Relaxed point defects in Th3Cu2S7 (P1)

Each is one defect in a periodic cell, named by the atoms that it adds and removes. Nearby atoms may have rearranged, and its site needn't be the most stable one. Unless it was free, the lattice is the bulk crystal's, which may come from another functional.

One S vacancy (Cu12S41Th18), relaxed in r2SCAN:
71
Lattice="-5.78 -6.8597 -8.4417 -9.4114 -1.5914 7.8472 -18.8692 6.4438 7.8106" pbc="T T T"
S -4.327 -4.925 -5.998
S -9.789 -6.124 -4.686
Th -12.399 -6.444 -3.741
S -13.86 -3.942 -3.495
S -5.696 -3.73 -3.027
Th -8.401 -4.574 -2.893
S -9.581 -1.989 -2.256
S -11.087 -4.969 -1.78
Th -12.545 -2.333 -1.477
Th -4.02 -2.116 -1.297
S -16.568 -6.264 -0.667
S -15.098 -3.127 -0.605
Cu -15.218 -0.902 -0.515
Cu -8.583 -2.555 -0.278
Cu -23.457 -1.429 -0.341
Cu -14.556 -7.043 -0.178
S -19.502 -0.75 0.421
Cu -9.441 -0.169 0.504
Th -19.206 -6.228 0.648
Cu -17.328 -0.812 0.558
S -11.575 -0.748 0.752
S -3.398 -0.512 0.908
S -20.474 -3.724 0.974
S -12.213 -3.684 1.099
S -24.65 -1.757 1.593
Th -23.243 -4.285 1.748
S -8.206 -1.644 1.729
S -15.01 1.5 1.819
Th -14.887 -3.985 2.106
S -6.632 1.71 2.156
S -16.348 -1.657 2.385
S -17.661 -4.742 2.469
Th -19.147 -2.041 2.931
Th -10.816 -1.997 3.069
S -20.457 0.492 3.37
S -12.303 0.673 3.599
S -21.945 -2.557 3.748
S -13.473 -2.436 3.991
Th -23.078 0.113 4.244
Th -15.013 0.105 4.302
S -25.851 -0.516 4.368
S -9.34 -0.066 4.461
S -17.795 -0.252 4.727
S -16.203 2.699 4.692
S -27.408 -3.698 5.171
Th -18.957 2.091 5.462
Th -10.852 2.244 5.48
S -20.167 4.871 5.951
Cu -17.408 -2.093 6.068
Cu -26.549 -1.792 6.058
S -21.659 1.781 6.215
Cu -10.119 -1.016 6.322
S -13.644 1.719 6.489
S -31.553 -1.426 6.619
S -22.981 -1.202 6.644
S -15.315 -1.555 6.663
Th -14.85 4.321 6.737
S -17.343 3.312 7.494
S -26.995 1.605 7.686
Cu -25.736 -0.299 7.812
Cu -16.788 -0.509 7.999
S -18.893 0.489 7.984
Cu -20.134 5.547 8.201
Th -29.968 0.232 8.696
Th -21.717 0.352 8.826
S -23.129 2.906 9.017
Th -25.695 2.378 10.1
S -20.24 2.043 10.75
S -28.472 1.825 10.785
Th -21.609 4.572 11.116
S -24.455 4.223 12.023
